Relaxed structures from a DFT study of one Sr atom on free-standing monolayer 1H-WS2 with one W vacancy

They can include metastable forms and reference structures, such as a clean host or a free molecule. Learned potentials proposed many of the starting structures, and made any amorphous part.

A slab (S54SrW26), relaxed in r2SCAN+rVV10:
81
Lattice="14.2655 8.2362 0 -14.2655 8.2362 0 0 0 17" pbc="T T F"
S -7.895 4.565 6
S -4.732 4.566 6.016
S 4.73 4.566 6.016
S 7.892 4.564 6
S -9.478 7.314 6.021
S -6.325 7.309 5.997
S -3.158 7.33 6.004
S -0.001 7.331 6.016
S 3.156 7.33 6.004
S 6.322 7.309 5.997
S 9.476 7.314 6.021
S -7.949 10.065 6.011
S -4.774 10.056 5.996
S -1.577 10.087 6.003
S 1.575 10.087 6.003
S 4.772 10.057 5.996
S 7.947 10.065 6.011
S -3.231 12.777 6
S 3.229 12.777 6.001
S -0.001 12.892 6.042
S -3.129 1.818 6.07
S 3.127 1.818 6.071
S -1.578 4.58 6.054
S 1.576 4.58 6.054
S -1.645 15.519 6.124
S 1.642 15.52 6.126
S -0.001 1.754 6.272
W -4.745 2.746 7.595
W 4.743 2.746 7.595
W -9.466 5.467 7.576
W -6.32 5.483 7.57
W -3.173 5.518 7.586
W -0.001 5.526 7.608
W 3.171 5.518 7.586
W 6.318 5.483 7.57
W 9.464 5.467 7.576
W -11.026 8.222 7.619
W -7.893 8.229 7.571
W -4.752 8.234 7.563
W 4.75 8.234 7.563
W 7.89 8.229 7.57
W 11.024 8.221 7.618
W -1.583 8.26 7.572
W 1.581 8.26 7.572
W -6.358 10.973 7.566
W -3.191 10.96 7.565
W -0.001 11.014 7.57
W 3.189 10.96 7.565
W 6.356 10.973 7.566
W -1.705 13.726 7.57
W 1.703 13.726 7.571
W -1.577 2.788 7.659
W 1.575 2.788 7.659
S -7.892 4.558 9.138
S -4.75 4.585 9.148
S 4.748 4.585 9.149
S 7.89 4.558 9.137
S -9.424 7.295 9.149
S -6.316 7.313 9.134
S 6.314 7.313 9.134
S 9.422 7.295 9.149
S -3.169 7.352 9.138
S -0.001 7.366 9.149
S 3.167 7.352 9.139
S -7.922 10.059 9.139
S -4.774 10.054 9.128
S -1.583 10.09 9.132
S 1.58 10.09 9.132
S 4.771 10.054 9.128
S 7.92 10.059 9.139
S -3.243 12.756 9.142
S 3.24 12.756 9.142
S -0.001 12.889 9.097
S -1.606 4.656 9.177
S 1.604 4.656 9.177
S -12.469 7.205 9.222
S 12.468 7.206 9.22
S -11.082 10.06 9.177
S 11.08 10.06 9.177
S -0.001 2.067 9.326
Sr -0.001 16.414 11.004

A slab (S54SrW26), relaxed in r2SCAN+rVV10:
81
Lattice="14.2655 8.2362 0 -14.2655 8.2362 0 0 0 17" pbc="T T F"
S -0.001 2.179 6.883
S -7.862 4.538 6.93
S 7.86 4.538 6.93
S -4.73 4.563 6.934
S 4.728 4.563 6.934
S -1.605 4.718 6.922
S 1.604 4.718 6.922
S -12.379 7.146 6.884
S 12.377 7.146 6.884
S -9.379 7.266 6.922
S -6.303 7.297 6.929
S 6.301 7.297 6.93
S 9.377 7.266 6.922
S -3.17 7.366 6.929
S -0.001 7.395 6.929
S 3.168 7.366 6.929
S -7.95 10.049 6.934
S -4.796 10.045 6.929
S 4.794 10.045 6.93
S 7.948 10.049 6.934
S -1.589 10.096 6.934
S 1.587 10.096 6.934
S -3.285 12.723 6.922
S 3.283 12.723 6.922
S -3.124 1.803 6.975
S 3.122 1.803 6.975
S -0.001 12.866 6.975
Sr -0.001 0 8.498
W -4.732 2.731 8.501
W 4.73 2.731 8.501
W -1.584 2.931 8.501
W 1.582 2.931 8.5
W -9.425 5.44 8.502
W 9.423 5.44 8.502
W -6.3 5.471 8.501
W 6.298 5.471 8.502
W -3.182 5.552 8.501
W -0.001 5.59 8.501
W 3.18 5.552 8.501
W -10.937 8.141 8.501
W 10.935 8.141 8.501
W -7.868 8.215 8.501
W -4.756 8.236 8.501
W 4.754 8.236 8.502
W 7.866 8.215 8.502
W -1.59 8.282 8.501
W 1.588 8.282 8.502
W -3.219 10.941 8.502
W 3.217 10.941 8.502
W -6.379 10.955 8.502
W -0.001 11.01 8.501
W 6.377 10.955 8.502
W -1.749 13.636 8.501
W 1.747 13.636 8.501
S -3.124 1.803 10.027
S 3.122 1.803 10.027
S -0.001 12.866 10.027
S -0.001 2.178 10.116
S -7.862 4.539 10.073
S 7.86 4.538 10.073
S -4.729 4.563 10.068
S 4.727 4.563 10.069
S -1.605 4.717 10.08
S 1.603 4.717 10.08
S -12.381 7.147 10.116
S 12.379 7.147 10.116
S -9.379 7.267 10.08
S -6.303 7.297 10.074
S 6.301 7.297 10.074
S 9.377 7.266 10.08
S -3.17 7.366 10.073
S -0.001 7.394 10.073
S 3.168 7.366 10.074
S -7.951 10.049 10.069
S -4.796 10.045 10.074
S 4.794 10.045 10.074
S 7.949 10.049 10.069
S -1.589 10.096 10.069
S 1.586 10.096 10.069
S -3.284 12.724 10.08
S 3.282 12.724 10.081
